Relaxed structures from a DFT study of atomic B adsorbed on Mo(111)

They can include metastable forms and reference structures, such as a clean host or a free molecule. Learned potentials proposed many of the starting structures, and made any amorphous part.

A slab (BMo84), relaxed in rev-vdW-DF2 with the first 42 atoms held:
85
Lattice="11.7814 0 0 -5.8907 10.203 0 0 0 22.5" pbc="T T F"
Mo 9.257 0.486 6
Mo 1.683 1.943 6
Mo 5.891 3.401 6
Mo -1.683 4.859 6
Mo 2.525 6.316 6
Mo 6.732 7.774 6
Mo -0.841 9.231 6
Mo 6.732 0.972 6.909
Mo -0.841 2.429 6.909
Mo 3.366 3.887 6.909
Mo 7.574 5.344 6.909
Mo 0 6.802 6.909
Mo 4.208 8.26 6.909
Mo -3.366 9.717 6.909
Mo 0 0 7.818
Mo 4.208 1.458 7.818
Mo 8.415 2.915 7.818
Mo 0.842 4.373 7.818
Mo 5.049 5.83 7.818
Mo -2.525 7.288 7.818
Mo 1.683 8.745 7.818
Mo 9.257 0.486 8.727
Mo 1.683 1.943 8.727
Mo 5.891 3.401 8.727
Mo -1.683 4.859 8.727
Mo 2.525 6.316 8.727
Mo 6.732 7.774 8.727
Mo -0.841 9.231 8.727
Mo 6.732 0.972 9.636
Mo -0.841 2.429 9.636
Mo 3.366 3.887 9.636
Mo 7.574 5.344 9.636
Mo 0 6.802 9.636
Mo 4.208 8.26 9.636
Mo -3.366 9.717 9.636
Mo 0 0 10.545
Mo 4.208 1.458 10.545
Mo 8.415 2.915 10.545
Mo 0.842 4.373 10.545
Mo 5.049 5.83 10.545
Mo -2.525 7.288 10.545
Mo 1.683 8.745 10.545
Mo 2.523 6.318 11.413
Mo 9.259 0.492 11.475
Mo 1.682 1.941 11.473
Mo 5.894 3.398 11.476
Mo -1.688 4.857 11.475
Mo 6.738 7.775 11.472
Mo -0.842 9.237 11.474
Mo 6.73 0.968 12.418
Mo -0.842 2.426 12.416
Mo 3.374 3.866 12.377
Mo 7.573 5.343 12.416
Mo -0.022 6.8 12.377
Mo 4.219 8.27 12.377
Mo -3.367 9.714 12.412
Mo 4.2 1.47 13.309
Mo 8.411 2.914 13.302
Mo 0.834 4.369 13.286
Mo 5.049 5.827 13.287
Mo -2.516 7.284 13.308
Mo 1.68 8.749 13.288
Mo 5.877 10.194 13.307
Mo 2.522 6.312 14.014
Mo 9.248 0.484 14.316
Mo 1.672 1.945 14.309
Mo 5.887 3.402 14.321
Mo -1.691 4.857 14.316
Mo 6.732 7.765 14.308
Mo -0.84 9.236 14.31
Mo 6.728 0.961 15.05
Mo -0.837 2.433 15.046
Mo 7.56 5.348 15.05
Mo 0.029 6.795 15.048
Mo 4.185 8.23 15.048
Mo -3.371 9.716 15.034
Mo 3.348 3.915 15.052
Mo 8.408 2.917 15.748
Mo 11.772 0.003 15.761
Mo 4.199 1.452 15.764
Mo 0.905 4.456 15.787
Mo 4.935 5.85 15.786
Mo -2.534 7.287 15.763
Mo 1.711 8.637 15.782
B 2.525 6.302 16.118
